Relaxed surfaces of Mo8S16BCl3 (R32)

Miller indices refer to the conventional cell with roughly a = 6.3 Å, c = 47.8 Å. A slab's termination, or an adsorbate's site, needn't be the most stable one. Unless it was free, the lattice is the bulk crystal's, which may come from another functional.

A (0001) slab (1 B, 3 Cl, 8 Mo and 16 S atoms), relaxed in r2SCAN+rVV10 with the first 8 atoms held:
28
Lattice="6.3452 0 0 -3.1726 5.4951 0 0 0 27.2457" pbc="T T F"
Mo 0.003 1.833 12.13
Mo 3.173 1.832 12.13
Mo -1.586 4.576 12.13
Mo 1.583 4.581 12.13
S 0 0 13.685
S 3.17 0 13.685
S -1.585 2.745 13.685
S 1.588 2.749 13.685
B 0 0 7.248
Cl 0.863 1.513 7.236
Cl -2.293 3.991 7.236
Cl 1.431 5.486 7.236
S 0 0 10.578
S 3.167 0 10.573
S -1.583 2.743 10.573
S 1.589 2.753 10.573
S 1.586 0.916 16.847
S 4.759 0.916 16.847
S 0 3.663 16.847
S 3.173 3.663 16.847
Mo 0 1.832 18.402
Mo 3.173 1.832 18.402
Mo -1.586 4.579 18.402
Mo 1.586 4.579 18.402
S 1.586 0.916 19.958
S 4.759 0.916 19.958
S 0 3.663 19.959
S 3.173 3.663 19.958
